Relaxed point defects in Zr3Y2Pt3 (Cmcm)

Each is one defect in a periodic cell, named by the atoms that it adds and removes. Nearby atoms may have rearranged, and its site needn't be the most stable one. Unless it was free, the lattice is the bulk crystal's, which may come from another functional.

One interstitial H atom (HPt6Y4Zr6), relaxed in r2SCAN with the lattice free:
17
Lattice="0 0.007 5.5267 7.2921 4.2326 0.0054 -14.5843 0 0" pbc="T T T"
Zr -2.46 4.122 0.05
Zr 2.457 4.122 0.05
Pt -7.293 0.677 1.433
Pt -11.714 1.617 1.421
Pt -2.873 1.617 1.421
Y -9.082 3.06 1.435
Y -5.505 3.06 1.435
Zr -0.001 2.192 1.488
Zr -2.463 4.135 2.818
Zr 2.46 4.135 2.818
Y -12.803 0.944 4.173
Y -1.784 0.944 4.173
Zr -7.293 1.914 4.183
Pt -10.195 2.398 4.195
Pt -4.392 2.398 4.195
Pt -0.001 3.354 4.211
H -7.293 3.874 5.401
